Relaxed structures from a DFT study of the coincidence interface of IrAl(110) with Ta-terminated WC-type TaN(0001)

They can include metastable forms and reference structures, such as a clean host or a free molecule. Learned potentials proposed many of the starting structures, and made any amorphous part.

A slab (Al54Ir54N48Ta64), relaxed in r2SCAN with the first 50 atoms held:
220
Lattice="8.9807 4.2335 0 -8.9807 8.4671 0 0 0 34.8704" pbc="T T F"
N 0.279 0.397 13.823
N 4.77 2.49 13.847
N -0.867 3.027 13.85
N 6.431 4.882 13.826
N 3.621 5.139 13.819
N 0.834 5.423 13.806
N -1.95 5.707 13.796
N -4.744 5.977 13.805
N 5.324 7.54 13.821
N 2.542 7.819 13.795
N -0.244 8.087 13.786
N -3.048 8.346 13.792
N -5.87 8.606 13.808
N 1.433 10.465 13.824
N -1.383 10.711 13.838
N 1.943 2.751 13.852
Ta -1.684 7.385 15.24
Ta 3.264 1.744 15.324
Ta 0.398 1.987 15.336
Ta 7.754 3.913 15.296
Ta 4.907 4.146 15.301
Ta 2.093 4.402 15.284
Ta -0.686 4.708 15.277
Ta -3.432 4.993 15.273
Ta 6.559 6.486 15.323
Ta 3.816 6.78 15.29
Ta 1.089 7.094 15.26
Ta -4.498 7.653 15.26
Ta -7.346 7.911 15.285
Ta 2.78 9.493 15.28
Ta -0.026 9.739 15.299
Ta -2.857 9.975 15.314
Ir -1.328 6.019 17.596
Ir -4.348 6.069 17.606
Al -2.82 8.19 17.645
Al 0.174 8.168 17.646
Ir 1.663 10.329 17.631
Ir -1.173 1.817 17.721
Ir 1.796 1.844 17.69
Al -2.725 3.888 17.68
Al 0.322 3.906 17.714
Al 3.326 3.947 17.702
Al 6.279 3.965 17.685
Ir 1.757 6.003 17.671
Ir 4.801 6.023 17.733
Al 3.213 8.14 17.656
Al -5.789 8.193 17.663
Ir -4.238 10.334 17.676
Ir -1.291 10.347 17.66
Al 0.239 12.428 17.675
Ta 3.278 1.807 6.56
Ta 0.472 2.07 6.562
Ta -2.334 2.334 6.56
Ta 7.769 3.924 6.561
Ta 4.962 4.187 6.561
Ta 2.156 4.451 6.559
Ta -0.65 4.715 6.556
Ta -3.456 4.981 6.553
Ta 3.841 6.832 6.556
Ta 1.035 7.098 6.552
Ta -1.772 7.363 6.551
Ta -4.579 7.629 6.554
Ta -7.386 7.894 6.558
Ta 2.718 9.481 6.553
Ta -0.089 9.746 6.555
Ta -2.895 10.011 6.557
N 0.283 0.398 8.036
N 4.774 2.514 8.035
N 1.967 2.777 8.036
N -0.839 3.041 8.035
N 6.457 4.895 8.037
N 3.651 5.158 8.035
N 0.845 5.423 8.031
N -1.96 5.689 8.028
N -4.766 5.955 8.027
N 5.336 7.54 8.032
N 2.531 7.806 8.028
N -0.275 8.072 8.026
N -3.083 8.337 8.028
N -5.89 8.601 8.032
N 1.408 10.454 8.029
N -1.399 10.718 8.033
Ta 3.28 1.801 9.467
Ta 0.472 2.064 9.469
Ta -2.334 2.328 9.466
Ta 7.77 3.917 9.467
Ta 4.963 4.18 9.468
Ta 2.157 4.444 9.464
Ta -0.649 4.709 9.46
Ta -3.454 4.975 9.457
Ta 3.842 6.826 9.461
Ta 1.037 7.092 9.455
Ta -1.768 7.358 9.453
Ta -4.575 7.623 9.457
Ta -7.383 7.888 9.463
Ta 2.722 9.475 9.457
Ta -0.084 9.741 9.459
Ta -2.892 10.005 9.463
N 0.283 0.393 10.928
N 4.774 2.51 10.927
N 1.964 2.772 10.929
N -0.843 3.036 10.927
N 6.455 4.889 10.93
N 3.648 5.152 10.925
N 0.844 5.419 10.918
N -1.959 5.686 10.912
N -4.762 5.954 10.912
N 5.334 7.536 10.921
N 2.533 7.805 10.913
N -0.27 8.073 10.908
N -3.078 8.337 10.911
N -5.888 8.599 10.919
N 1.412 10.454 10.917
N -1.396 10.717 10.922
Ta 3.278 1.799 12.387
Ta 0.464 2.061 12.391
Ta -2.342 2.325 12.386
Ta 7.767 3.916 12.388
Ta 4.955 4.175 12.388
Ta 2.148 4.438 12.38
Ta -0.653 4.706 12.372
Ta -3.453 4.978 12.368
Ta 3.838 6.826 12.373
Ta 1.04 7.096 12.36
Ta -1.76 7.364 12.354
Ta -4.567 7.629 12.365
Ta -7.38 7.891 12.38
Ta 2.727 9.482 12.368
Ta -0.077 9.747 12.373
Ta -2.888 10.007 12.38
Al -2.776 6.035 19.732
Al 0.229 6.04 19.737
Al 0.266 1.816 19.832
Al 3.255 1.817 19.822
Ir -1.245 3.923 19.823
Ir 1.762 3.918 19.85
Al -5.767 6.037 19.752
Al 3.243 6.046 19.783
Al 6.251 6.048 19.82
Ir -7.24 8.174 19.836
Ir -4.259 8.168 19.808
Ir -1.274 8.158 19.787
Ir 1.72 8.159 19.789
Ir 4.725 8.16 19.806
Al -2.746 10.283 19.801
Al 0.231 10.277 19.776
Ir 4.756 3.924 19.87
Ir 7.74 3.936 19.863
Ir -1.248 1.817 21.941
Ir 1.749 1.81 21.942
Al -2.752 3.933 21.923
Al 0.248 3.933 21.936
Ir -4.252 6.044 21.894
Ir -1.258 6.045 21.89
Ir 1.737 6.048 21.903
Ir 4.736 6.051 21.927
Al -5.743 8.156 21.934
Al -2.753 8.154 21.92
Al 0.237 8.156 21.911
Al 3.231 8.161 21.914
Ir -4.24 10.269 21.935
Ir -1.251 10.268 21.919
Ir 1.737 10.274 21.904
Al 0.248 12.393 21.948
Al 3.247 3.93 21.95
Al 6.239 3.927 21.955
Ir -1.253 3.933 24.021
Ir 1.743 3.931 24.028
Ir 4.738 3.927 24.034
Ir 7.731 3.924 24.033
Al -5.743 6.042 24.044
Al -2.75 6.044 24.039
Al 0.242 6.046 24.041
Ir -7.238 8.156 24.028
Ir -4.245 8.155 24.021
Ir -1.253 8.157 24.013
Ir 1.739 8.161 24.011
Ir 4.733 8.165 24.015
Al 0.247 1.811 24.067
Al 3.242 1.808 24.066
Al 3.235 6.048 24.05
Al 6.231 6.047 24.061
Al -2.746 10.272 24.061
Al 0.245 10.273 24.052
Ir -1.252 1.812 26.106
Ir 1.743 1.81 26.108
Ir -4.246 6.042 26.095
Ir -1.253 6.045 26.094
Ir 1.74 6.046 26.096
Ir 4.734 6.046 26.102
Ir -4.244 10.275 26.107
Ir -1.251 10.274 26.103
Ir 1.742 10.275 26.098
Al -2.75 3.929 26.193
Al 0.244 3.93 26.196
Al 3.238 3.929 26.201
Al 6.233 3.927 26.203
Al -5.741 8.158 26.198
Al -2.749 8.158 26.194
Al 0.244 8.16 26.19
Al 3.237 8.162 26.19
Al 0.246 12.392 26.203
Ir -1.253 3.928 28.177
Ir 1.739 3.928 28.18
Ir 4.736 3.927 28.183
Ir 7.728 3.925 28.183
Ir -7.237 8.157 28.182
Ir -4.244 8.156 28.179
Ir -1.251 8.158 28.176
Ir 1.741 8.159 28.174
Ir 4.733 8.16 28.175
Al 0.245 1.809 28.404
Al 3.24 1.81 28.404
Al -5.741 6.042 28.398
Al -2.749 6.042 28.397
Al 0.244 6.044 28.398
Al 3.236 6.044 28.4
Al 6.23 6.045 28.403
Al -2.748 10.275 28.403
Al 0.245 10.276 28.4

A slab (Al54Ir54N48Ta64), relaxed in r2SCAN with the first 50 atoms held:
220
Lattice="8.9807 4.2335 0 -8.9807 8.4671 0 0 0 35.1377" pbc="T T F"
N 0.279 0.397 16.218
N 4.77 2.49 16.242
N 1.943 2.751 16.248
N -0.867 3.027 16.245
N 6.431 4.882 16.221
N 3.621 5.139 16.215
N 0.834 5.423 16.201
N -1.95 5.707 16.191
N -4.744 5.977 16.201
N 5.324 7.54 16.216
N 2.542 7.819 16.19
N -0.244 8.087 16.181
N -3.048 8.346 16.188
N -5.87 8.606 16.204
N 1.433 10.465 16.22
N -1.383 10.711 16.234
Ta -1.684 7.385 17.635
Ta 3.264 1.744 17.719
Ta 0.398 1.987 17.732
Ta 7.754 3.913 17.692
Ta 4.907 4.146 17.697
Ta 2.093 4.402 17.679
Ta -0.686 4.708 17.672
Ta -3.432 4.993 17.668
Ta 6.559 6.486 17.718
Ta 3.816 6.78 17.685
Ta 1.089 7.094 17.656
Ta -4.498 7.653 17.655
Ta -7.346 7.911 17.681
Ta 2.78 9.493 17.675
Ta -0.026 9.739 17.694
Ta -2.857 9.975 17.709
Ir -1.328 6.019 19.991
Ir -4.348 6.069 20.001
Al -2.82 8.19 20.041
Al 0.174 8.168 20.041
Ir 1.663 10.329 20.026
Ir -1.173 1.817 20.116
Ir 1.796 1.844 20.086
Al -2.725 3.888 20.075
Al 0.322 3.906 20.109
Al 3.326 3.947 20.098
Al 6.279 3.965 20.08
Ir 1.757 6.003 20.066
Ir 4.801 6.023 20.128
Al 3.213 8.14 20.051
Al -5.789 8.193 20.059
Ir -4.238 10.334 20.071
Ir -1.291 10.347 20.056
Al 0.239 12.428 20.07
Al 0.908 8.987 6.309
Al -5.009 4.85 6.394
Al -2.128 8.994 6.364
Al 0.658 0.551 6.509
Al 6.67 4.822 6.515
Al -2.105 4.915 6.481
Al 0.814 4.903 6.505
Al 3.729 4.866 6.507
Al -5.32 8.966 6.474
Ir -3.64 6.998 6.636
Ir -0.577 7.012 6.637
Ir -6.743 6.793 6.728
Ir 2.416 7.016 6.669
Ir 5.342 7.005 6.723
Ir 2.195 2.702 6.796
Ir 5.153 2.652 6.794
Ir -0.733 2.762 6.771
Ir -0.793 11.087 6.757
Ta -2.32 2.313 8.95
Ta 3.823 6.789 8.921
Ta 0.985 7.018 8.896
Ta -1.828 7.27 8.914
Ta -4.587 7.591 8.95
Ta 2.701 9.465 8.917
Ta -0.1 9.727 8.9
Ta -2.88 10 8.933
Ta 3.317 1.809 8.968
Ta 0.511 2.067 8.966
Ta 7.824 3.96 8.967
Ta 5.012 4.212 8.965
Ta 2.188 4.457 8.967
Ta -0.649 4.692 8.966
Ta -3.475 4.944 8.96
Ta -7.348 7.926 8.966
N 4.795 2.522 10.419
N 1.988 2.786 10.429
N -0.829 3.039 10.424
N 6.474 4.905 10.45
N 3.663 5.164 10.438
N 0.845 5.42 10.425
N -1.975 5.675 10.421
N -4.787 5.94 10.415
N 5.331 7.526 10.411
N 2.514 7.793 10.38
N -0.295 8.055 10.375
N -3.092 8.327 10.416
N 1.397 10.451 10.393
N -1.392 10.719 10.396
N 0.297 0.412 10.455
N -5.885 8.61 10.451
Ta 1.03 7.093 11.835
Ta -1.774 7.356 11.841
Ta 2.712 9.471 11.84
Ta -0.088 9.737 11.837
Ta 3.288 1.805 11.875
Ta 0.48 2.069 11.878
Ta -2.331 2.33 11.87
Ta 7.777 3.92 11.871
Ta 4.971 4.186 11.87
Ta 2.162 4.45 11.864
Ta -0.65 4.71 11.857
Ta -3.461 4.972 11.852
Ta 3.838 6.828 11.851
Ta -4.579 7.621 11.859
Ta -7.382 7.889 11.868
Ta -2.888 10.004 11.856
N 0.285 0.395 13.331
N 4.779 2.511 13.325
N 1.968 2.775 13.33
N -0.842 3.038 13.327
N 6.458 4.89 13.332
N 3.651 5.155 13.324
N 0.843 5.421 13.312
N -1.962 5.685 13.306
N -4.768 5.951 13.305
N 5.332 7.536 13.316
N 2.529 7.805 13.301
N -0.272 8.072 13.295
N -3.077 8.336 13.305
N -5.886 8.599 13.321
N 1.409 10.45 13.306
N -1.395 10.714 13.313
Ta -1.76 7.364 14.747
Ta 3.28 1.799 14.785
Ta 0.465 2.062 14.79
Ta -2.342 2.326 14.783
Ta 7.768 3.915 14.785
Ta 4.956 4.175 14.786
Ta 2.148 4.44 14.776
Ta -0.653 4.708 14.768
Ta -3.454 4.977 14.762
Ta 3.837 6.827 14.766
Ta 1.04 7.097 14.75
Ta -4.566 7.628 14.761
Ta -7.379 7.89 14.777
Ta 2.725 9.48 14.759
Ta -0.077 9.746 14.763
Ta -2.886 10.006 14.774
Al -2.775 6.036 22.138
Al 0.231 6.041 22.143
Al 0.266 1.816 22.238
Al 3.255 1.817 22.228
Ir -1.245 3.923 22.208
Ir 1.762 3.918 22.235
Ir 7.74 3.937 22.247
Al -5.767 6.038 22.158
Al 3.243 6.047 22.188
Al 6.25 6.049 22.226
Ir -7.24 8.175 22.22
Ir -4.259 8.169 22.192
Ir -1.274 8.159 22.172
Ir 1.721 8.16 22.174
Ir 4.725 8.162 22.19
Al -2.746 10.283 22.207
Al 0.231 10.278 22.181
Ir 4.756 3.924 22.254
Ir -1.247 1.816 24.33
Ir 1.749 1.809 24.333
Al -2.752 3.933 24.321
Al 0.248 3.933 24.334
Al 3.247 3.929 24.349
Ir -4.253 6.045 24.28
Ir -1.258 6.045 24.276
Ir 1.737 6.047 24.29
Ir 4.736 6.05 24.314
Al -5.744 8.157 24.333
Al -2.754 8.154 24.318
Al 0.237 8.156 24.308
Al 3.231 8.161 24.311
Ir -4.239 10.269 24.325
Ir -1.251 10.269 24.308
Ir 1.737 10.274 24.291
Al 0.248 12.393 24.346
Al 6.239 3.927 24.354
Ir -1.253 3.932 26.38
Ir 1.742 3.93 26.39
Ir 4.738 3.926 26.398
Ir 7.731 3.923 26.397
Ir -7.238 8.155 26.391
Ir -4.245 8.154 26.382
Ir -1.253 8.156 26.371
Ir 1.738 8.16 26.368
Ir 4.732 8.164 26.372
Al 0.247 1.811 26.486
Al 3.241 1.807 26.487
Al -5.744 6.04 26.459
Al -2.751 6.043 26.453
Al 0.242 6.045 26.455
Al 3.236 6.047 26.466
Al 6.232 6.047 26.479
Al -2.747 10.272 26.48
Al 0.244 10.272 26.469
Ir -4.246 6.04 28.448
Ir -1.254 6.043 28.446
Ir -1.254 1.81 28.466
Ir 1.742 1.808 28.47
Ir 1.738 6.046 28.451
Ir 4.731 6.045 28.46
Ir -4.243 10.273 28.469
Ir -1.248 10.271 28.462
Ir 1.743 10.272 28.454
Al -2.751 3.928 28.666
Al 0.243 3.928 28.672
Al 3.236 3.927 28.679
Al 6.233 3.925 28.681
Al -5.74 8.156 28.675
Al -2.747 8.156 28.669
Al 0.244 8.157 28.664
Al 3.236 8.159 28.663
Al 0.247 12.391 28.68
